Relaxed structures: R-3m SnSb2Te4(0001) on P42/nmc ZrO2(101)

3 cells of SnSb2Te4(0001) on 2 of ZrO2(101), with [1-100] along [010]; the film is strained by −2.7% and −4.2% in the plane and +4.1% along its normal. The learned potential PET-MAD placed the film on the substrate, for up to three pairs of terminations. DFT then relaxed up to 6 Å on each side of the interface, with the rest of the substrate held and the rest of the film rigid, and the same atoms of each slab alone.

The interface (56 O, 12 Sb, 6 Sn, 24 Te and 28 Zr atoms), relaxed in r2SCAN+rVV10:
126
Lattice="-7.1917 0 0 -3.5958 -6.3232 0 0 0 61.44" pbc="T T F"
O -5.413 -0.567 6.545
O -1.818 -0.567 6.545
O -7.19 -4.065 6.761
O -3.594 -4.065 6.761
Zr -8.994 -5.008 7.375
Zr -5.399 -5.008 7.375
Zr -7.173 -1.747 7.491
Zr -3.577 -1.747 7.491
O -5.387 -2.622 8.063
O -1.791 -2.622 8.063
O -7.2 -6.211 8.322
O -3.604 -6.211 8.322
O -8.995 -4.787 9.459
O -5.399 -4.787 9.459
O -7.187 -2.025 9.727
O -3.591 -2.025 9.727
Zr -5.392 -2.908 10.319
Zr -1.796 -2.908 10.319
Zr -7.19 -6.034 10.374
Zr -3.594 -6.034 10.374
O -5.393 -0.58 10.946
O -1.797 -0.58 10.946
O -7.193 -4.152 11.225
O -3.597 -4.152 11.225
O -5.394 -2.713 12.409
O -1.798 -2.713 12.409
O -7.192 -6.301 12.704
O -3.596 -6.301 12.704
Zr -7.192 -3.995 13.296
Zr -3.596 -3.995 13.296
Zr -5.394 -0.834 13.296
Zr -1.798 -0.834 13.296
O -8.99 -4.852 13.888
O -5.394 -4.852 13.888
O -7.192 -2.117 14.182
O -3.596 -2.117 14.182
O -5.394 -0.668 15.367
O -1.798 -0.668 15.367
O -7.192 -4.256 15.661
O -3.596 -4.256 15.661
Zr -8.99 -5.112 16.253
Zr -5.394 -5.112 16.253
Zr -7.192 -1.951 16.253
Zr -3.596 -1.951 16.253
O -5.394 -2.807 16.845
O -1.798 -2.807 16.845
O -7.192 -0.072 17.14
O -3.596 -0.072 17.14
O -8.99 -4.946 18.324
O -5.394 -4.946 18.324
O -7.192 -2.211 18.619
O -3.596 -2.211 18.619
Zr -7.192 -6.229 19.211
Zr -3.596 -6.229 19.211
Zr -5.394 -3.067 19.211
Zr -1.798 -3.067 19.211
O -5.394 -0.762 19.803
O -1.798 -0.762 19.803
O -7.192 -4.35 20.098
O -3.596 -4.35 20.098
O -5.43 -2.908 21.288
O -1.799 -2.914 21.283
O -7.192 -0.173 21.567
O -3.576 -0.137 21.566
Zr -5.374 -1.015 22.118
Zr -7.177 -4.176 22.195
Zr -3.542 -4.156 22.176
Zr -1.795 -1.029 22.17
O -8.972 -5.069 22.758
O -5.345 -5.015 22.805
O -3.599 -2.268 23.012
O -7.278 -2.297 23.083
O -5.425 -0.896 24.16
O -1.909 -0.81 24.233
O -7.176 -4.511 24.48
O -3.516 -4.374 24.459
Zr -5.254 -5.214 25.008
Zr -8.919 -5.411 25.087
Zr -7.22 -2.075 25.134
Zr -3.592 -2.065 25.105
O -5.399 -3.067 25.691
O -1.778 -2.933 25.773
O -7.225 -0.16 25.915
O -3.881 -0.29 26.069
Te -9.382 -4.303 28.741
Te -5.802 -2.128 28.792
Te -2.148 -0.008 28.752
Sb -6.959 -4.26 30.474
Sb -3.375 -2.14 30.501
Sb -6.975 -0.028 30.464
Te -4.548 -4.242 32.512
Te -8.149 -2.16 32.536
Te -4.53 -0.059 32.526
Sn -9.317 -4.264 34.472
Sn -5.721 -2.157 34.472
Sn -2.125 -0.049 34.472
Te -6.915 -4.263 36.437
Te -3.319 -2.156 36.437
Te -6.915 -0.048 36.437
Sb -4.512 -4.265 38.478
Sb -8.108 -2.158 38.478
Sb -4.512 -0.05 38.478
Te -9.297 -4.263 40.203
Te -5.701 -2.155 40.203
Te -2.106 -0.048 40.203
Te -6.939 -4.265 43.421
Te -3.343 -2.157 43.421
Te -6.939 -0.049 43.421
Sb -4.532 -4.263 45.146
Sb -8.128 -2.155 45.146
Sb -4.532 -0.047 45.146
Te -9.323 -4.264 47.189
Te -5.727 -2.156 47.189
Te -2.131 -0.049 47.189
Sn -6.919 -4.264 49.153
Sn -3.324 -2.157 49.153
Sn -6.92 -0.049 49.153
Te -4.507 -4.262 51.104
Te -8.103 -2.154 51.104
Te -4.507 -0.046 51.104
Sb -9.279 -4.26 53.147
Sb -5.684 -2.153 53.147
Sb -2.088 -0.045 53.147
Te -6.871 -4.26 54.879
Te -3.275 -2.152 54.879
Te -6.871 -0.045 54.879

The strained slab of R-3m SnSb2Te4(0001) alone (12 Sb, 6 Sn and 24 Te atoms), relaxed in r2SCAN+rVV10:
42
Lattice="-7.1917 0 0 -3.5958 -6.3232 0 0 0 40.32" pbc="T T F"
Te -9.356 -4.274 7.115
Te -5.76 -2.167 7.116
Te -2.164 -0.06 7.115
Sb -6.948 -4.276 8.83
Sb -3.352 -2.168 8.831
Sb -6.948 -0.06 8.831
Te -4.532 -4.278 10.874
Te -8.127 -2.171 10.874
Te -4.531 -0.063 10.874
Sn -9.307 -4.279 12.821
Sn -5.711 -2.171 12.821
Sn -2.115 -0.063 12.821
Te -6.905 -4.277 14.785
Te -3.309 -2.17 14.785
Te -6.905 -0.062 14.785
Sb -4.502 -4.279 16.827
Sb -8.098 -2.172 16.827
Sb -4.502 -0.064 16.827
Te -9.287 -4.277 18.552
Te -5.691 -2.17 18.552
Te -2.095 -0.062 18.552
Te -6.929 -4.279 21.77
Te -3.333 -2.171 21.77
Te -6.929 -0.063 21.77
Sb -4.522 -4.277 23.495
Sb -8.117 -2.169 23.495
Sb -4.522 -0.061 23.495
Te -9.312 -4.278 25.537
Te -5.717 -2.17 25.537
Te -2.121 -0.063 25.537
Sn -6.909 -4.279 27.502
Sn -3.313 -2.171 27.502
Sn -6.909 -0.063 27.502
Te -4.497 -4.276 29.453
Te -8.093 -2.168 29.453
Te -4.497 -0.06 29.453
Sb -9.269 -4.274 31.496
Sb -5.673 -2.167 31.496
Sb -2.077 -0.059 31.496
Te -6.861 -4.274 33.228
Te -3.265 -2.166 33.228
Te -6.861 -0.059 33.228
